Relaxed structures: Pm-3m SmRh(100) on P42/mnm Bi2MgO6(100)

4 cells of SmRh(100) on 1 of Bi2MgO6(100), with [011] along [010]; the film is strained by −0.5% and −1.6% in the plane and +1.0% along its normal. The learned potential PET-MAD placed the film on the substrate, for up to three pairs of terminations. DFT then relaxed up to 6 Å on each side of the interface, with the rest of the substrate held and the rest of the film rigid, and the same atoms of each slab alone.

The interface (20 Bi, 10 Mg, 60 O, 16 Rh and 16 Sm atoms), relaxed in r2SCAN+rVV10:
122
Lattice="4.826 0 0 0 9.7636 0 0 0 51.2" pbc="T T F"
O 0.417 8.367 6.59
O 4.295 9.166 6.951
O 2.982 6.194 7.153
Bi 2.434 7.954 8.013
Bi 2.457 1.627 8.135
Mg 2.328 4.993 8.544
O 1.436 3.274 8.927
O 1.54 9.762 9.007
O 1.403 6.548 9.194
O 3.96 1.64 9.576
O 3.925 4.832 9.641
O 3.859 8.112 9.605
Mg 0.007 9.736 10.53
Bi 0.037 3.242 10.627
Bi 4.788 6.547 10.645
O 0.978 1.598 11.45
O 0.997 4.881 11.5
O 0.891 8.175 11.56
O 3.352 0.003 12.03
O 3.339 3.256 12.054
O 3.304 6.475 12.078
Bi 2.413 1.628 13.023
Mg 2.413 4.882 13.023
Bi 2.413 8.135 13.023
O 1.486 3.273 13.949
O 1.486 6.491 13.949
O 1.458 0 13.977
O 3.899 1.609 14.509
O 3.871 4.882 14.481
O 3.899 8.155 14.509
Mg 0 0 15.436
Bi 0 3.253 15.436
Bi 0 6.51 15.436
O 0.927 1.609 16.362
O 0.955 4.882 16.39
O 0.927 8.155 16.362
O 3.368 0 16.894
O 3.34 3.273 16.922
O 3.34 6.491 16.922
Bi 2.413 1.628 17.849
Mg 2.413 4.882 17.849
Bi 2.413 8.135 17.849
O 1.458 0 18.803
O 1.486 3.273 18.775
O 1.486 6.491 18.775
O 3.899 1.609 19.335
O 3.871 4.882 19.307
O 3.899 8.155 19.335
Mg 0 0 20.262
Bi 0 3.253 20.262
Bi 0 6.51 20.262
O 0.927 1.609 21.188
O 0.955 4.882 21.216
O 0.927 8.155 21.188
O 3.368 0 21.72
O 3.34 3.273 21.748
O 3.34 6.491 21.748
Bi 2.413 1.628 22.675
Mg 2.413 4.882 22.675
Bi 2.413 8.135 22.675
O 1.458 0 23.629
O 1.486 3.273 23.601
O 1.486 6.491 23.601
O 3.871 4.882 24.133
O 3.899 1.609 24.161
O 3.899 8.155 24.161
Mg 0 0 25.088
Bi 0 3.253 25.088
Bi 0 6.51 25.088
O 1.033 1.614 26.03
O 0.988 4.896 25.976
O 0.93 8.144 26.09
O 3.389 6.414 26.712
O 3.531 3.343 26.768
O 3.618 9.755 26.888
Mg 2.297 4.857 27.387
Bi 2.543 1.664 27.468
Bi 2.357 8 27.589
O 1.513 3.329 28.399
O 1.169 6.178 28.541
O 1.364 0.606 28.906
O 3.732 1.614 29.483
Mg 4.594 9.548 29.654
Bi 0.75 2.436 30.067
Bi 0.62 6.265 30.472
O 3.993 7.834 30.51
O 4.195 4.617 30.851
O 0.747 0.102 31.54
Sm 4.007 8.822 32.684
Sm 3.915 3.818 32.94
O 3.767 1.517 33.049
O 1.532 3.787 33.029
Sm 1.444 1.378 33.216
Sm 1.63 6.187 33.518
Rh 4.026 6.268 34.836
Rh 1.424 8.662 34.92
Rh 3.865 1.374 35.216
Rh 1.453 3.806 35.236
Sm 3.867 8.664 36.541
Sm 1.458 1.326 36.736
Sm 3.873 3.829 36.674
Sm 1.477 6.275 36.791
Rh 3.879 1.366 38.421
Rh 1.466 3.807 38.421
Rh 3.879 6.248 38.421
Rh 1.466 8.689 38.421
Sm 1.466 1.366 40.173
Sm 3.879 3.807 40.173
Sm 1.466 6.248 40.173
Sm 3.879 8.689 40.173
Rh 3.879 1.364 41.784
Rh 1.466 3.805 41.784
Rh 3.879 6.245 41.784
Rh 1.466 8.686 41.784
Sm 1.465 1.359 43.553
Sm 3.878 3.8 43.553
Sm 1.465 6.24 43.553
Sm 3.878 8.681 43.553
Rh 3.877 1.357 44.811
Rh 1.464 3.798 44.811
Rh 3.877 6.239 44.811
Rh 1.464 8.68 44.811

The strained slab of Pm-3m SmRh(100) alone (16 Rh and 16 Sm atoms), relaxed in r2SCAN+rVV10:
32
Lattice="4.826 0 0 0 9.7636 0 0 0 25.6" pbc="T T F"
Sm 1.543 1.361 6.963
Sm 3.956 3.802 6.964
Sm 1.542 6.242 6.964
Sm 3.956 8.683 6.964
Rh 3.954 1.361 8.514
Rh 1.541 3.802 8.514
Rh 3.954 6.244 8.515
Rh 1.541 8.685 8.514
Sm 1.54 1.363 10.36
Sm 3.953 3.804 10.36
Sm 1.54 6.245 10.36
Sm 3.953 8.686 10.36
Rh 3.953 1.363 12.083
Rh 1.54 3.804 12.083
Rh 3.953 6.245 12.083
Rh 1.54 8.686 12.083
Sm 1.54 1.363 13.834
Sm 3.953 3.804 13.834
Sm 1.54 6.245 13.834
Sm 3.953 8.686 13.834
Rh 3.953 1.361 15.446
Rh 1.54 3.802 15.446
Rh 3.953 6.242 15.446
Rh 1.54 8.683 15.446
Sm 1.539 1.356 17.214
Sm 3.952 3.797 17.214
Sm 1.539 6.237 17.214
Sm 3.952 8.678 17.214
Rh 3.951 1.354 18.473
Rh 1.538 3.795 18.473
Rh 3.951 6.236 18.473
Rh 1.538 8.677 18.473

The interface (20 Bi, 10 Mg, 60 O, 16 Rh and 16 Sm atoms), relaxed in r2SCAN+rVV10:
122
Lattice="4.826 0 0 0 9.7636 0 0 0 51.2" pbc="T T F"
O 3.228 0.003 6.879
O 3.101 3.218 6.907
O 3.107 6.549 6.908
Mg 2.482 4.885 7.942
Bi 2.489 1.655 7.958
Bi 2.491 8.113 7.958
O 1.325 0 8.732
O 1.348 3.26 8.811
O 1.346 6.506 8.808
O 3.851 1.59 9.499
O 3.821 4.882 9.456
O 3.849 8.175 9.501
Mg 0.003 0 10.392
Bi 4.823 3.255 10.393
Bi 4.823 6.511 10.391
O 0.953 1.609 11.283
O 0.958 4.883 11.329
O 0.952 8.155 11.285
O 3.371 0 11.861
O 3.345 3.265 11.871
O 3.345 6.498 11.872
Bi 2.413 1.628 12.803
Mg 2.413 4.882 12.803
Bi 2.413 8.135 12.803
O 1.486 3.273 13.73
O 1.486 6.491 13.73
O 1.458 0 13.758
O 3.899 1.609 14.289
O 3.871 4.882 14.261
O 3.899 8.155 14.289
Mg 0 0 15.216
Bi 0 3.253 15.216
Bi 0 6.51 15.216
O 0.927 1.609 16.143
O 0.927 8.155 16.143
O 0.955 4.882 16.171
O 3.368 0 16.674
O 3.34 3.273 16.702
O 3.34 6.491 16.702
Bi 2.413 1.628 17.629
Mg 2.413 4.882 17.629
Bi 2.413 8.135 17.629
O 1.458 0 18.584
O 1.486 3.273 18.556
O 1.486 6.491 18.556
O 3.899 1.609 19.115
O 3.871 4.882 19.087
O 3.899 8.155 19.115
Mg 0 0 20.042
Bi 0 3.253 20.042
Bi 0 6.51 20.042
O 0.927 1.609 20.969
O 0.955 4.882 20.997
O 0.927 8.155 20.969
O 3.368 0 21.5
O 3.34 3.273 21.528
O 3.34 6.491 21.528
Bi 2.413 1.628 22.455
Mg 2.413 4.882 22.455
Bi 2.413 8.135 22.455
O 1.458 0 23.41
O 1.486 3.273 23.382
O 1.486 6.491 23.382
O 3.899 1.609 23.941
O 3.871 4.882 23.913
O 3.899 8.155 23.941
Mg 0 0 24.868
Bi 0 3.253 24.868
Bi 0 6.51 24.868
O 1.041 8.146 25.721
O 0.878 1.62 25.791
O 1.024 4.897 25.77
O 3.469 3.37 26.464
O 3.51 6.48 26.534
O 3.635 9.634 26.63
Bi 2.431 8.106 27.249
Bi 2.409 1.68 27.303
Mg 2.431 4.888 27.26
O 1.39 6.452 28.044
O 1.435 3.479 28.422
O 1.5 9.455 28.476
O 3.752 5.004 29.211
O 3.691 7.992 29.231
O 3.806 1.694 29.292
Mg 4.646 9.715 29.367
Bi 0.24 6.567 29.705
Bi 0.047 3.317 29.85
O 0.362 9.658 31.32
O 4.09 5.913 32.643
Sm 1.601 1.066 32.679
O 1.727 3.505 32.693
Sm 4.173 8.364 32.755
Sm 1.705 5.878 32.933
Sm 4.104 3.532 33.078
Rh 1.684 8.332 34.506
Rh 4.138 1.093 34.57
Rh 1.694 3.505 34.891
Rh 4.126 5.927 34.855
Sm 1.703 1.016 36.295
Sm 4.12 8.409 36.307
Sm 1.707 5.971 36.42
Sm 4.115 3.468 36.462
Rh 4.116 1.054 38.091
Rh 1.703 3.494 38.091
Rh 4.116 5.935 38.091
Rh 1.703 8.376 38.091
Sm 1.703 1.054 39.842
Sm 4.116 3.494 39.842
Sm 1.703 5.935 39.842
Sm 4.116 8.376 39.842
Rh 4.116 1.051 41.454
Rh 1.703 3.492 41.454
Rh 4.116 5.933 41.454
Rh 1.703 8.374 41.454
Sm 1.702 1.046 43.222
Sm 4.115 3.487 43.222
Sm 1.702 5.928 43.222
Sm 4.115 8.369 43.222
Rh 4.114 1.045 44.481
Rh 1.701 3.486 44.481
Rh 4.114 5.927 44.481
Rh 1.701 8.367 44.481
